Relaxed structures: amorphous Fe29Co28B26P17

A learned potential made each cell by melting and quenching, and DFT then relaxed it at 0 K.

A cell of the glass, with its volume free (B25Co27Fe28P16), relaxed in r2SCAN:
96
Lattice="9.7915 0 0 0 9.7915 0 0 0 9.7915" pbc="T T T"
Co 4.641 2.796 0.019
P 0.402 0.467 0.086
B 3.522 8.902 0.108
Co 7.031 1.757 0.328
B 2.432 0.471 0.438
Fe 3.356 6.818 0.534
Co 6.567 8.946 0.526
Co 6.821 4.316 0.575
B 7.909 6.095 0.65
Co 0.043 5.357 1.15
P 1.244 7.177 1.062
Co 4.497 0.591 1.204
B 0.61 3.223 1.2
B 4.692 8.282 1.189
B 8.779 2.294 1.336
B 2.539 3.351 1.325
Fe 5.932 6.601 1.393
Co 8.675 0.044 1.648
B 7.79 7.662 1.748
B 5.597 2.985 1.805
Fe 3.951 4.772 1.905
B 3.956 2.565 2.07
Fe 2.707 8.805 2.095
P 6.545 0.672 2.172
Fe 2.232 1.505 2.328
B 9.207 3.898 2.439
B 4.177 7.021 2.408
B 6.125 4.598 2.528
Fe 7.855 5.529 2.641
Co 9.651 7.527 2.689
Fe 7.384 2.872 2.792
Fe 1.459 3.98 3
Fe 5.466 8.632 3.022
P 0.589 9.679 2.995
Fe 9.7 1.967 3.114
Fe 2.327 6.381 3.167
B 0.024 5.447 3.276
B 7.077 7.345 3.369
Fe 4.828 1.199 3.62
Co 5.05 3.517 3.775
B 3.683 7.891 3.836
Co 5.463 6.063 3.858
Co 7.359 0.523 4.099
P 3.28 4.538 4.203
B 6.85 4.472 4.253
Co 1.804 8.588 4.436
P 2.715 0.985 4.525
Fe 8.865 3.968 4.504
B 8.546 1.981 4.842
P 0.651 6.88 4.799
Fe 8.267 6.415 4.857
Co 9.69 0.362 5.118
Fe 1.146 2.572 5.204
Co 6.291 8.116 5.238
P 8.336 8.572 5.159
Co 4.082 9.195 5.272
Fe 6.549 2.58 5.355
Fe 1.532 5.039 5.405
B 5.758 0.45 5.472
Fe 3.689 6.664 5.463
Co 4.188 1.867 5.959
Fe 4.173 4.389 6.294
B 0.389 8.594 6.311
P 9.274 4.934 6.413
Fe 1.975 0.222 6.505
Co 7.488 0.434 6.487
Co 7.104 4.682 6.527
P 5.87 6.449 6.55
Co 8.726 2.725 6.697
Co 1.872 7.371 6.8
Co 8.097 7.469 7.134
B 2.532 5.511 7.214
P 3.544 8.633 7.296
P 0.766 1.775 7.381
Fe 5.947 1.868 7.641
Fe 1.176 3.954 7.553
Fe 5.728 8.747 7.742
P 3.559 2.722 7.858
Co 4.161 6.531 7.926
B 0.218 7.682 7.871
Co 9.516 9.678 7.904
P 7.376 3.413 8.422
P 7.519 0.095 8.647
Fe 3.635 0.637 8.552
Fe 8.83 5.339 8.63
Co 6.619 6.336 8.724
Co 1.316 6.158 8.859
Fe 3.018 4.52 9.079
Co 1.686 8.59 9.15
B 5.47 0.656 9.237
Fe 9.344 2.503 9.188
B 5.17 7.605 9.436
Co 1.964 2.32 9.493
B 0.831 4.201 9.51
P 4.969 5.228 9.618
Fe 8.956 7.741 9.707

A cell of the glass, with its volume free (B27Co29Fe30P18), relaxed in r2SCAN:
104
Lattice="10.0754 0 0 0 10.0754 0 0 0 10.0754" pbc="T T T"
Fe 6.183 7.811 0.063
P 4.265 3.452 0.198
Co 0.24 0.44 0.297
P 9.842 2.565 0.527
P 7.431 3.499 0.453
B 0.954 5.934 0.521
Co 2.829 5.185 0.643
B 9.329 5.865 0.719
Co 0.029 7.784 0.75
Co 5.837 2.084 1.044
B 6.183 6.033 1.112
Fe 8.095 9.468 1.188
Fe 4.018 7.374 1.333
B 4.626 5.313 1.459
B 1.956 6.964 1.549
Co 1.85 9.212 1.606
P 1.599 1.513 1.759
Co 5.592 9.428 1.884
Fe 3.722 1.156 1.955
Fe 8.005 7.088 1.967
Fe 8.291 4.705 2.129
Fe 8.113 2.158 2.193
B 6.044 7.5 2.187
Co 4.258 3.601 2.365
B 6.555 3.625 2.381
Co 0.35 3.178 2.511
Co 0.39 5.979 2.557
P 9.736 8.733 2.618
P 3.61 9.155 2.739
P 6.902 0.573 2.931
Co 10.07 0.73 2.942
Co 5.902 5.504 3.022
Co 3.06 5.918 3.095
P 1.647 4.387 3.678
B 7.764 3.374 3.819
Fe 4.859 7.721 3.836
B 9.261 2.395 3.891
Fe 7.134 8.548 3.912
P 3.646 2.066 4.032
Co 5.808 2.863 4.017
P 8.047 6.023 4.019
Co 2.304 0.281 4.09
Fe 5.102 0.339 4.371
Co 9.402 4.397 4.402
B 4.581 5.784 4.473
P 1.463 6.792 4.465
B 0.303 9.605 4.515
Co 9.512 7.711 4.583
Fe 7.548 1.398 4.916
Fe 3.543 4.06 4.917
B 9.747 1.161 4.975
Fe 1.313 2.561 5.046
B 5.582 4.478 5.075
P 3.549 8.85 5.225
Co 6.365 6.33 5.39
Co 1.323 5.142 5.844
Co 1.496 8.569 5.807
B 1.09 0.537 5.882
Fe 3.425 6.66 5.86
Co 7.252 3.839 6.03
Co 8.972 9.767 6.081
B 6.061 0.552 6.216
P 7.703 8.001 6.155
Fe 5.148 2.493 6.302
Fe 5.523 8.629 6.284
Fe 3.257 0.725 6.364
B 2.893 2.777 6.41
P 9.695 3.773 6.414
B 0.499 6.864 6.405
Fe 8.72 5.856 6.472
B 3.03 4.473 6.801
Co 9.992 1.73 7
Co 5.041 4.955 7.015
Fe 7.497 1.649 7.325
B 1.906 1.716 7.614
B 4.712 6.921 7.602
Co 1.411 3.61 7.666
B 1.415 7.732 7.671
Fe 9.459 8.036 7.715
Fe 3.348 8.593 7.652
B 7.108 4.982 7.783
Co 6.747 6.909 7.835
Co 5.129 0.512 8.009
Co 1.252 9.9 7.98
Fe 2.801 5.902 8.199
Fe 3.692 2.661 8.271
Co 7.3 9.349 8.296
P 9.259 0.238 8.384
Fe 8.754 3.742 8.39
B 5.325 8.52 8.356
B 3.076 0.673 8.608
Fe 0.137 5.943 8.585
Fe 6.131 3.346 8.684
B 4.152 7.475 9.271
Fe 5.05 5.578 9.444
P 8.325 7.618 9.573
Fe 2.1 7.695 9.624
Fe 8.024 1.513 9.731
P 1.221 4.155 9.664
B 4.296 1.435 9.78
Co 7.577 5.548 9.773
B 2.007 9.772 9.778
P 6.15 0.195 9.975
Fe 3.954 9.476 10.028

A cell of the glass, with its volume free (B25Co27Fe28P16), relaxed in r2SCAN:
96
Lattice="9.8528 0 0 0 9.8528 0 0 0 9.8528" pbc="T T T"
B 8.154 6.508 0.244
Co 2.421 7.254 0.431
Co 0.192 0.701 0.506
B 4.378 4.089 0.479
Co 0.278 5.961 0.527
Co 4.683 8.156 0.587
Fe 7.854 2.24 0.738
Co 6.218 6.142 0.939
Fe 2.514 2.471 1.019
Fe 2.518 4.878 1.031
Co 0.319 3.393 1.083
P 0.71 8.419 1.161
Co 6.209 0.097 1.326
B 4.02 6.358 1.381
Fe 2.633 9.696 1.363
Fe 5.874 3.714 1.73
Fe 8.224 4.791 1.724
B 6.479 8.013 1.692
B 6.312 1.874 1.995
Fe 8.449 7.381 2.078
B 3.958 4.012 2.221
B 3.268 7.903 2.158
Co 4.34 1.656 2.296
P 9.439 1.721 2.34
B 4.41 9.31 2.297
P 0.835 5.063 2.558
B 5.166 5.253 2.73
B 6.736 6.113 2.871
Co 1.423 7.159 2.909
Co 5.003 7.361 2.864
Co 0.525 9.689 2.896
P 7.656 9.301 2.99
P 2.301 1.169 3.131
Fe 2.253 3.38 3.255
Co 7.624 1.6 3.533
Fe 9.318 3.597 3.564
Fe 3.337 5.597 3.597
B 8.239 5.9 3.609
Co 5.575 0.046 3.853
P 5.636 2.527 3.869
Fe 6.965 4.29 3.978
B 5.572 5.971 4.272
Co 6.957 7.69 4.325
P 1.026 8.44 4.619
Co 3.775 1.973 4.838
Fe 1.132 5.204 4.849
Co 9.262 7.035 4.809
B 2.437 6.937 4.913
Co 8.769 9.547 4.943
B 8.589 5.06 5.035
Co 1.688 0.526 5.154
Co 4.485 7.236 5.306
P 4.014 9.569 5.39
P 2.75 3.806 5.498
Fe 4.924 4.341 5.467
B 6.791 9.245 5.586
P 7.606 1.412 5.736
P 9.661 3.624 5.858
B 7.982 7.979 6.055
B 1.099 6.716 6.176
Co 5.603 0.782 6.344
Fe 2.5 8.373 6.512
Fe 7.158 4.179 6.553
Co 9.238 5.665 6.828
Fe 3.058 5.851 6.811
Co 9.396 1.77 6.914
Fe 0.049 8.482 6.858
Fe 6.083 7.994 7.047
B 1.194 0.499 7.093
Fe 3.167 1.096 7.121
P 5.296 5.857 7.079
P 4.96 2.726 7.178
Co 1.358 4.162 7.303
Fe 7.828 9.697 7.576
B 8.083 7.481 7.707
Fe 7.019 2.204 7.979
Co 1.149 6.78 8.169
B 9.812 0.195 8.315
Co 7.043 5.822 8.406
P 3.689 7.871 8.458
Fe 5.228 9.72 8.572
Fe 1.299 1.935 8.662
Fe 3.379 3.426 8.688
Fe 9.038 3.833 8.69
B 9.081 6.254 8.67
B 2.339 5.336 8.839
Fe 1.823 9.197 8.773
B 8.717 1.384 8.912
Co 4.244 5.838 9.174
Co 9.314 8.215 9.291
B 7.059 0.636 9.431
P 3.346 0.996 9.423
B 1.364 3.965 9.358
Fe 6.947 8.247 9.47
P 6.813 4.036 9.628
Fe 5.317 2.187 9.731

A cell of the glass, with its volume free (B27Co29Fe30P18), relaxed in r2SCAN:
104
Lattice="10.0545 0 0 0 10.0545 0 0 0 10.0545" pbc="T T T"
Fe 9.132 3.288 0.103
B 0.104 1.412 0.208
Co 3.365 1.551 0.331
P 3.911 6.155 0.25
Co 5.554 4.652 0.5
P 9.929 5.3 0.515
Co 4.04 9.029 0.538
Fe 6.087 2.04 0.684
Fe 7.695 7.79 1.051
B 7.352 0.463 1.211
Fe 1.63 10.003 1.19
Co 1.933 7.598 1.256
B 5.888 8.789 1.299
B 8.526 1.865 1.362
P 9.866 7.958 1.472
P 2.2 3.615 1.633
Fe 5.184 6.969 1.78
Co 9.281 10.041 1.879
Co 0.467 2.256 2.04
Co 7.472 3.752 1.986
P 7.031 5.844 1.951
P 3.825 0.774 2.239
Co 4.195 2.997 2.17
Co 3.096 5.569 2.236
Co 9.214 5.982 2.535
B 3.324 7.847 2.548
B 1.301 6.329 2.677
P 7.112 9.349 2.848
B 5.984 2.775 2.991
Co 7.487 1.455 3.085
Co 4.919 9.073 3.125
P 9.212 3.534 3.231
Co 5.433 4.818 3.329
Co 1.106 4.458 3.367
P 0.6 0.58 3.54
B 4.449 6.874 3.597
Fe 0.689 8.172 3.559
Co 2.611 9.809 3.676
Fe 6.798 7.272 3.779
P 3.339 4.188 3.962
Fe 2.164 2.241 4.085
Co 4.584 1.328 4.208
B 0.412 6.208 4.176
B 3.393 8.099 4.26
Fe 8.725 9.426 4.356
Fe 7.577 4.928 4.476
Fe 2.438 6.273 4.692
Co 6.395 2.715 4.947
B 7.924 1.265 5.096
Fe 8.874 6.951 5.134
B 4.146 9.577 5.134
Co 6.321 9.977 5.138
Fe 8.929 3.109 5.379
Fe 4.981 7.579 5.472
Fe 10.028 0.912 5.698
B 7.485 8.336 5.669
Fe 0.368 4.965 5.84
B 0.782 7.203 5.751
B 6.881 6.721 5.936
Fe 2.814 1.037 6.091
P 1.105 2.808 6.148
Fe 2.931 4.047 6.121
Co 2.593 8.377 6.06
P 4.606 2.712 6.227
Co 5.641 4.905 6.163
B 7.989 9.949 6.282
B 7.201 3.635 6.457
P 3.768 6.085 6.486
B 4.422 9.074 6.841
Co 8.115 5.319 6.873
Co 9.258 8.564 6.978
P 1.164 9.644 6.981
Fe 7.624 1.713 7.104
B 9.769 6.564 7.106
Fe 5.199 0.846 7.249
Fe 1.772 6.261 7.403
Co 6.451 8.382 7.388
B 8.993 0.372 7.674
P 6.37 6.126 7.882
Fe 0.069 2.037 8.045
Fe 3.757 7.59 8.134
Co 3.218 2.54 8.178
P 8.298 3.491 8.167
B 2.12 4.334 8.201
Fe 5.857 3.262 8.266
Fe 0.04 4.843 8.294
Co 2.975 9.99 8.419
Fe 4.114 4.983 8.456
B 4.882 9.179 8.541
B 6.457 1.391 8.788
P 8.244 8.702 8.955
Fe 0.414 9.731 9.01
P 1.898 8.07 9.214
B 4.779 0.815 9.283
B 1.695 1.235 9.326
Co 9.889 7.247 9.331
Co 8.32 0.941 9.537
Co 5.691 7.248 9.523
Fe 7.843 5.55 9.626
Fe 1.403 3.182 9.741
Fe 6.394 9.633 9.679
B 4.408 3.145 9.832
Co 1.889 5.601 9.85
B 7.148 3.558 9.94
